Relaxed structures: amorphous As5Se75S20

A learned potential made each cell by melting and quenching, and DFT then relaxed it at 0 K.

A cell of the glass, with its volume free (As4S20Se74), relaxed in r2SCAN+rVV10:
98
Lattice="14.3495 0 0 0 14.3495 0 0 0 14.3495" pbc="T T T"
Se 14.331 4.367 0.002
Se 0.252 6.632 0.119
Se 10.07 9.605 0.129
Se 0.084 10.223 0.053
Se 3.959 8.426 0.488
S 11.39 11.4 0.461
Se 1.944 11.525 0.58
Se 7.313 12.336 1.176
Se 10.064 0.286 1.311
As 12.511 7.394 1.275
S 5.036 1.468 1.567
S 8.721 1.991 1.678
Se 11.426 5.312 1.701
S 12.894 10.775 1.656
Se 12.196 1.138 1.826
Se 3.245 10.081 1.925
S 4.259 13.992 2.051
Se 1.401 1.859 2.21
Se 7.784 5.522 2.218
Se 2.609 3.749 2.788
Se 5.846 12.771 2.98
Se 4.748 2.766 3.311
Se 14.292 13.407 3.269
Se 5.806 5.931 3.377
Se 9.095 8.888 3.403
S 9.541 10.973 3.706
Se 8.071 1.588 3.754
Se 2.472 7.078 3.799
S 5.884 8.122 3.884
Se 11.748 5.813 4.002
S 0.379 7.53 4.199
As 1.125 0.864 4.394
Se 13.997 5.374 4.428
Se 1.106 11.691 4.375
Se 11.535 10.932 4.857
S 7.557 8.341 5
Se 9.788 2.494 5.07
Se 13.741 2.23 5.241
S 3.069 5.73 5.496
Se 9.104 4.671 5.571
Se 11.817 13.068 5.588
Se 4.669 0.198 5.971
Se 7.095 11.68 6.274
Se 0.541 12.268 6.625
Se 6.839 14.003 6.688
Se 12.013 6.987 6.861
S 3.926 6.882 6.962
Se 9.987 8.13 7.245
Se 7.741 4.007 7.425
Se 1.326 9.169 7.584
Se 14.116 1.662 7.744
Se 2.631 12.176 7.697
S 3.394 14.256 7.753
Se 11.828 1.166 8.003
Se 11.577 4.957 7.975
Se 11.558 13.213 8.034
S 7.082 10.556 8.137
Se 10.46 10.094 8.379
As 7.049 6.031 8.516
Se 2.47 7.249 8.546
Se 5.105 9.524 8.476
Se 4.517 3.09 8.589
Se 2.375 3.956 8.904
S 14 9.043 8.982
Se 13.497 4.683 9.245
Se 8.97 0.75 9.615
Se 5.782 4.53 9.934
Se 6.741 14.328 9.959
Se 9.09 2.941 10.301
Se 0.021 1.247 10.483
Se 8.525 6.19 10.467
S 0.021 10.304 10.549
S 5.013 9.611 10.674
As 10.226 9.613 10.761
Se 8.935 11.669 10.822
Se 1.653 13.957 10.794
Se 8.12 8.443 10.97
Se 1.85 3.672 11.178
Se 13.24 6.086 11.158
Se 3.42 10.883 11.481
Se 11.692 14.006 11.67
Se 1.618 9.37 11.762
Se 2.981 5.66 12.135
Se 6.464 0.232 12.299
Se 4.571 1.614 12.312
Se 12.8 4.135 12.404
S 9.463 2.67 12.551
Se 9.662 12.969 12.594
Se 2.744 0.203 12.785
Se 10.372 4.519 13.08
S 13.146 13.846 13.304
Se 11.61 8.14 13.488
S 6.16 4.228 13.606
Se 6.017 11.407 13.805
Se 4.023 4.788 14.007
Se 6.165 9.108 14.091
S 13.128 1.345 14.158
Se 7.393 5.934 14.254

A cell of the glass, with its volume free (As6S20Se76), relaxed in r2SCAN+rVV10:
102
Lattice="14.4523 0 0 0 14.4523 0 0 0 14.4523" pbc="T T T"
Se 13.478 11.137 0.047
Se 4.894 7.784 0.067
S 9.957 0.568 0.337
Se 7.931 3.452 0.62
S 14.101 6.526 0.698
Se 13.164 13.374 0.774
Se 11.901 6.723 1.113
Se 7.693 11.887 1.127
S 1.544 1.326 1.396
S 4.297 13.66 1.399
Se 11.306 4.509 1.514
Se 2.274 5.282 1.518
Se 14.046 2.525 1.606
Se 4.541 4.933 1.721
Se 12.598 9.76 1.737
Se 7.65 5.471 1.773
Se 5.861 8.877 1.932
Se 4.868 2.616 2.129
Se 2.725 12.129 2.174
Se 9.139 7.944 2.619
Se 14.448 9.102 3.081
Se 7.936 1.095 3.169
Se 11.641 0.582 3.428
Se 9.574 10.101 3.39
Se 4.678 7.784 3.691
Se 11.626 12.599 3.653
As 8.788 4.699 3.797
Se 6.196 12.092 3.804
S 1.898 13.252 3.834
Se 13.958 3.018 3.892
Se 3.55 2.251 4.042
Se 14.142 5.364 4.029
Se 1.944 5.909 3.953
S 9.919 6.626 4.27
Se 6.505 14.328 4.542
Se 9.817 1.255 4.622
Se 3.704 9.528 4.876
S 14.23 10.32 4.9
Se 7.786 10.737 4.877
S 4.169 3.768 5.472
Se 7.297 5.224 5.651
Se 10.754 12.317 5.759
Se 2.418 12.431 5.885
Se 6.204 3.245 6.249
S 11.227 4.069 6.25
Se 13.024 9.116 6.32
Se 4.412 13.323 6.682
Se 5.211 9.49 6.785
As 1.902 1.33 6.935
S 9.042 8.387 6.902
S 12.611 12.913 6.899
Se 2.96 6.777 6.991
Se 11.709 5.838 7.489
Se 11.249 2.36 7.619
Se 0.757 6.513 7.607
Se 8.323 0.045 7.846
S 3.933 0.766 7.811
S 14.403 8.575 7.93
Se 2.131 3.469 8.12
Se 9.116 10.175 8.211
Se 8.933 2.248 8.252
Se 9.69 6.744 8.283
Se 0.373 0.231 8.357
Se 4.059 10.347 8.599
Se 11.868 13.05 8.92
Se 6.066 5.91 9.203
S 0.292 3.54 9.308
Se 3.714 6.386 9.509
Se 5.883 3.697 9.842
Se 7.47 9.659 9.776
Se 12.184 10.947 10.031
Se 8.656 13.468 9.991
As 3.106 8.711 10.192
As 0.443 1.577 10.413
Se 0.013 10.922 10.371
Se 3.28 13.77 10.487
Se 6.552 12.786 10.607
Se 12.28 7.1 10.669
S 12.654 1.68 10.829
Se 10.867 5.258 11.042
Se 5.223 0.275 11.284
Se 8.967 8.747 11.435
Se 14.381 6.488 11.494
Se 8.283 2.099 11.699
S 4.611 9.543 11.66
Se 0.236 12.755 11.937
Se 6.522 3.726 12.174
S 4.082 5.913 12.265
Se 2.472 12.459 12.382
Se 9.537 5.818 12.909
Se 12.758 1.692 13.024
Se 2.464 4.743 13.007
Se 3.496 2.531 13.151
Se 8.227 0.441 13.389
Se 0.154 7.785 13.437
Se 8.092 9.426 13.431
S 3.678 9.352 13.474
As 11.593 14.071 13.509
S 1.79 1.317 13.842
S 8.876 11.54 13.797
As 10.097 3.752 13.948
Se 5.581 12.699 14.451

A cell of the glass, with its volume free (As4S20Se74), relaxed in r2SCAN+rVV10:
98
Lattice="14.4112 0 0 0 14.4112 0 0 0 14.4112" pbc="T T T"
Se 2.637 8.13 0.196
Se 1.035 2.82 0.37
As 10.731 7.868 0.36
Se 13.001 0.065 0.613
Se 10.537 5.542 0.925
S 8.79 8.884 1.061
Se 12.549 10.694 1.249
S 0.023 4.526 1.308
Se 4.778 5.759 1.31
S 10.56 11.762 1.33
Se 3.208 14.402 1.518
Se 5.211 1.206 1.747
S 8.871 2.734 1.762
Se 6.881 12.384 1.782
Se 12.16 8.566 2.158
Se 9.695 0.757 2.348
Se 12.033 1.098 2.462
Se 2.544 11.077 2.477
S 6.091 7.103 2.598
Se 1.537 0.844 2.883
Se 6.605 14.305 3.105
Se 11.197 5.394 3.18
Se 1.243 9.341 3.334
Se 6.124 10.731 3.324
Se 4.738 7.892 4.065
Se 4.136 11.604 4.149
S 1.148 5.49 4.386
Se 9.245 5.676 4.423
Se 8.983 8.027 4.527
S 8.85 11.927 4.738
Se 0.284 3.514 4.784
Se 14.148 10.478 4.753
S 1.335 13.914 4.786
Se 10.861 12.832 5.13
Se 10.598 2.222 5.349
Se 4.624 5.833 5.307
Se 13.863 0.243 5.412
Se 11.109 8.665 5.352
Se 3.252 2.551 5.923
S 5.411 2.763 6.132
S 13.027 4.408 6.129
Se 2.463 5.947 6.139
Se 2.96 0.21 6.29
Se 10.038 0.239 6.411
Se 6.044 13.107 6.516
S 0.276 9.927 6.823
Se 8.016 11.683 6.786
S 12.082 2.901 6.978
Se 7.281 5.992 7.439
Se 7.333 8.334 7.385
Se 9.436 5.031 7.707
Se 11.241 8.49 7.658
Se 1.393 11.498 7.867
Se 10.914 10.793 8.197
Se 5.79 2.213 8.308
Se 3.624 10.625 8.286
Se 4.854 12.603 8.478
S 0.416 6.471 8.599
Se 1.119 2.002 8.743
Se 4.102 6.564 8.96
As 9.013 1.798 9.251
Se 14.153 0.273 9.413
S 4.168 3.146 9.471
Se 6.423 9.089 9.513
Se 2.047 7.512 9.665
Se 9.574 4.077 9.864
Se 7.583 11.114 9.926
Se 13.83 5.112 10.039
Se 10.895 0.647 10.151
S 4.682 4.924 10.344
Se 9.874 10.772 10.289
Se 13.727 9.51 10.438
Se 1.011 3.5 10.583
S 9.262 7.502 10.604
S 12.955 11.565 10.639
As 1.356 13.427 10.734
Se 7.346 1.463 11.007
Se 11.285 6.777 11.245
Se 7.72 6.133 11.313
Se 2.563 10.311 11.7
S 4.388 0.005 11.829
Se 12.566 8.494 12.239
Se 8.16 14.053 12.204
Se 2.297 0.618 12.26
Se 4.765 10.742 12.314
Se 14.073 12.592 12.253
As 10.426 0.362 12.488
Se 6.211 7.434 12.638
Se 10.113 2.748 12.978
Se 1.842 6.368 13.271
Se 4.876 12.871 13.328
Se 13.732 1.764 13.558
Se 1.413 9.937 13.737
Se 8.339 9.941 13.653
S 9.864 11.77 13.88
Se 14.097 5.934 14.038
Se 6.349 5.5 14.094
S 8.301 2.595 14.227

A cell of the glass, with its volume free (As6S20Se76), relaxed in r2SCAN+rVV10:
102
Lattice="14.4267 0 0 0 14.4267 0 0 0 14.4267" pbc="T T T"
Se 1.05 7.248 0.213
Se 13.117 7.804 0.227
Se 7.808 8.491 0.418
Se 5.341 11.536 0.447
Se 11.964 3.408 0.608
Se 3.191 4.16 0.552
Se 1.664 0.733 0.966
S 4.521 5.854 0.965
Se 6.601 5.038 1.075
As 12.679 12.024 1.057
Se 7.615 11.59 1.22
Se 2.091 8.564 1.714
Se 9.059 2.192 1.877
Se 9.765 8.494 1.924
S 8.241 0.195 2.335
Se 10.138 6.275 2.432
S 10.886 12.295 2.461
Se 6.021 0.315 2.582
Se 2.26 3.671 2.673
S 14.048 12.724 2.719
Se 2.838 14.05 2.836
Se 0.63 5.375 3.079
Se 4.947 11.43 3.63
Se 12.021 1.375 3.837
Se 10.102 2.892 3.836
Se 5.851 3.545 3.763
Se 1.751 7.227 3.831
Se 8.486 5.643 4.02
Se 6.312 7.954 4.064
As 12.375 12.254 4.198
Se 4.312 9.298 4.28
S 12.49 9.951 4.309
Se 4.257 4.999 4.628
Se 5.903 1.314 4.683
Se 1.602 10.771 4.836
Se 2.39 0.666 4.854
Se 13.189 2.753 5.285
Se 12.735 6.577 5.257
Se 8.406 10.59 5.348
Se 9.252 12.77 5.556
Se 5.635 6.548 5.82
As 14.175 9.525 5.772
Se 5.461 12.464 5.778
Se 0.432 14.126 5.775
Se 10.784 7.655 5.985
Se 9.462 5.768 6.244
S 6.581 10.826 6.629
As 1.545 12.217 6.763
S 7.316 3.298 7.069
Se 13.709 5.615 7.205
Se 11.859 2.574 7.268
Se 2.445 7.104 7.369
Se 4.308 2.193 7.472
Se 13.903 11.242 7.517
S 10.237 12.909 7.487
Se 3.172 9.164 8.118
Se 8.463 1.893 8.285
Se 2.152 2.252 8.258
Se 5.648 4.078 8.263
Se 6.985 14.389 8.29
S 0.387 7.08 8.354
Se 7.502 7.385 8.557
Se 13.261 1.892 9.005
S 13.222 14.092 9.001
Se 8.63 12.978 9.088
Se 10.882 5.977 9.532
S 10.049 3.837 9.596
Se 11.805 9.043 9.621
Se 4.198 12.467 9.587
Se 6.448 9.164 9.691
S 9.88 10.164 9.929
Se 4.245 8.583 10.15
Se 2.08 13.322 10.17
Se 2.204 1.226 10.406
As 8.836 6.752 10.508
Se 11.952 13.296 10.599
S 3.897 4.732 10.74
Se 8.284 4.41 10.859
Se 0.47 10.233 10.864
S 0.35 4.283 11.109
Se 5.744 12.53 11.348
Se 2.016 5.615 11.594
S 8.377 1.301 11.845
As 12.723 9.612 11.799
Se 9.209 9.668 11.965
S 5.049 4.032 12.228
Se 4.963 1.706 12.263
Se 13.596 13.124 12.328
S 12.774 7.457 12.521
S 1.87 10.252 12.604
Se 10.274 1.655 12.745
Se 0.243 2.75 12.716
Se 5.468 10.606 12.769
Se 10.193 11.397 13.284
Se 10.437 4.022 13.353
Se 6.814 1.358 13.554
Se 2.627 13.835 13.825
Se 7.716 6.368 13.897
S 8.533 12.659 13.928
Se 1.498 11.623 14.243
Se 12.665 14.112 14.23
S 13.966 4.034 14.383

A cell of the glass, with its volume free (As4S20Se74), relaxed in r2SCAN+rVV10:
98
Lattice="14.4022 0 0 0 14.4022 0 0 0 14.4022" pbc="T T T"
Se 3.943 0.101 0.137
Se 2.945 10.1 0.46
S 6.216 11.372 0.475
Se 11.148 6.206 0.56
Se 10.728 11.893 0.69
As 10.973 0.486 0.757
As 5.645 6.795 0.849
Se 0.301 4.334 0.939
Se 5.832 4.338 1.147
S 7.749 1.607 1.191
As 8.144 3.85 1.284
Se 2.1 0.841 1.406
Se 14.288 10.568 1.469
Se 2.537 4.308 1.634
Se 11.492 2.721 1.683
Se 13.74 12.758 1.952
S 9.734 7.077 2.084
Se 13.242 1.679 2.822
Se 6.685 7.733 2.792
Se 2.936 6.215 2.934
Se 1.392 13.524 2.859
Se 10.082 11.597 3.268
S 8.263 12.837 3.33
Se 13.49 9.37 3.482
Se 4.372 0.32 3.67
Se 8.517 3.9 3.738
Se 4.766 8.83 3.701
Se 9.927 5.923 3.898
Se 8.709 0.406 4.233
S 5.592 10.799 4.174
Se 3.39 2.333 4.445
Se 5.997 3.598 4.448
Se 13.562 6.107 4.41
Se 12.146 0.74 4.801
S 13.265 10.855 4.979
Se 2.778 5.554 5.191
Se 12.786 4.096 5.348
Se 0.955 11.57 5.617
Se 5.575 14.151 5.614
Se 0.865 6.787 5.84
Se 9.959 10.905 5.789
S 8.181 9.613 5.867
Se 14.233 0.913 5.959
S 6.4 10.609 6.07
S 6.928 6.604 6.305
Se 8.583 0.091 6.579
Se 6.498 3.128 6.634
S 3.638 14.028 6.719
Se 3.063 1.726 6.79
S 9.739 4.628 6.881
As 9.126 6.875 6.907
Se 0.145 13.252 7.02
S 11.762 4.795 7.196
Se 10.737 13.923 7.331
Se 5.978 5.226 7.681
Se 13.703 8.496 8.094
Se 11.468 1.556 8.265
Se 3.223 10.458 8.513
Se 0.441 4.14 8.711
Se 10.749 10.262 8.708
S 12.937 10.464 8.693
Se 8.644 7.152 9.236
Se 2.396 5.197 9.279
S 5.371 8.094 9.412
Se 5.745 1.008 9.528
S 5.2 10.095 9.534
Se 8.192 12.728 9.57
Se 10.824 6.38 9.81
Se 1.95 11.799 9.907
S 13.913 7.319 9.993
Se 0.522 0.722 10.066
Se 8.904 3.249 10.302
Se 10.606 1.551 10.43
Se 6.117 13.318 10.532
Se 13.012 13.819 10.481
Se 14.223 2.914 10.635
Se 1.588 7.159 10.553
Se 10.194 10.343 11.08
S 9.788 12.523 11.096
Se 5.706 2.593 11.246
Se 4.637 7.113 11.299
Se 0.88 10.557 11.624
Se 3.381 2.527 11.756
S 10.608 6.141 11.913
Se 6.523 5.895 12.016
Se 9.316 4.219 12.324
Se 3.086 0.285 12.376
Se 13.244 13.311 12.773
Se 0.482 5.708 13.436
Se 1.827 11.663 13.471
S 7.599 11.695 13.465
S 12.615 0.857 13.624
Se 7.496 7.157 13.744
Se 8.982 1.042 13.866
Se 5.031 9.687 13.94
Se 12.117 8.107 14.01
Se 9.363 10.397 14.006
Se 0.025 7.822 14.381

A cell of the glass, with its volume free (As6S20Se76), relaxed in r2SCAN+rVV10:
102
Lattice="14.6109 0 0 0 14.6109 0 0 0 14.6109" pbc="T T T"
Se 13.167 9.733 0.024
Se 0.663 8.842 0.139
Se 7.93 13.94 0.469
Se 3.819 8.093 0.666
Se 10.81 11.923 0.784
Se 2.083 2.413 0.858
S 6.089 0.366 1.028
Se 13.284 3.964 1.03
Se 2.973 12.919 1.134
Se 0.466 6.83 1.425
Se 12.747 0.496 1.588
Se 12.934 11.562 1.628
S 8.814 5.221 2.328
Se 9.951 8.614 2.279
Se 9.33 10.82 2.313
As 5.072 13.333 2.251
Se 9.291 1.532 2.438
Se 3.842 2.231 2.39
Se 6.992 4.156 2.902
Se 11.535 1.976 2.984
Se 3.494 8.4 2.981
Se 11.985 6.105 3.226
Se 1.762 9.997 3.306
Se 3.731 0.224 3.622
Se 5.433 5.727 3.578
Se 0.119 2.094 3.668
Se 11.747 8.322 3.911
Se 10.144 4.963 4.15
S 8.662 0.455 4.314
S 2.984 11.512 4.319
Se 10.194 13.49 4.435
Se 0.062 14.37 4.525
S 6.849 9.652 4.859
Se 12.521 11.264 4.934
Se 8.256 8.058 5.342
S 0.365 3.314 5.409
Se 0.62 7.402 5.6
Se 5.637 2.081 5.721
Se 8.026 11.436 5.679
Se 2.496 4.01 5.772
Se 5.38 5.664 6.045
Se 6.582 13.044 6.197
Se 11.625 14.255 6.184
S 2.925 11.047 6.307
Se 3.79 8.957 6.415
Se 1.225 14.608 6.463
Se 12.053 3.819 6.607
Se 6.844 3.95 6.577
Se 13.496 7.196 7.117
Se 11.952 10.754 7.053
S 2.164 7.793 7.219
Se 4.386 1.295 7.51
Se 10.097 4.697 7.5
Se 7.707 7.496 7.57
Se 2.88 3.172 7.874
Se 13.601 5.008 7.94
S 14.269 0.664 7.995
Se 10.94 13.019 7.951
Se 14.114 10.705 8.151
Se 8.844 1.566 8.288
S 5.688 11.889 8.495
Se 9.712 8.48 8.575
Se 7.492 10.735 9.123
S 2.238 10.693 9.373
As 9.739 3.42 9.555
S 14.48 14.012 9.58
Se 4.352 6.511 9.727
S 7.508 0.673 9.776
Se 2.821 12.956 9.835
Se 11.951 2.614 9.999
S 10.225 6.993 10.099
Se 13.475 9.493 10.054
S 2.938 1.009 10.273
S 4.956 12.655 10.283
Se 6.125 2.337 10.364
Se 8.787 12.177 10.448
Se 4.621 8.717 10.545
As 0.856 1.058 10.946
Se 14.322 5.554 10.937
S 2.6 9.524 10.983
Se 11.917 10.725 11.246
Se 12.049 14.36 11.456
Se 12.409 4.297 11.599
S 4.75 5.414 11.593
As 7.015 5.56 11.729
Se 7.305 7.975 11.997
Se 9.643 7.77 12.097
S 8.39 11.381 12.491
Se 12.971 12.438 12.511
Se 5.956 1.785 12.619
Se 1.076 4.965 12.759
Se 10.31 0.352 12.98
Se 1.181 14.333 13.011
Se 2.783 1.434 13.447
Se 6.792 12.525 13.427
Se 7.737 2.844 13.731
S 10.956 2.323 13.766
Se 3.442 11.582 13.852
Se 6.915 5.023 14.054
As 13.929 5.792 14.199
As 13.148 1.979 14.284
Se 5.02 10.003 14.591
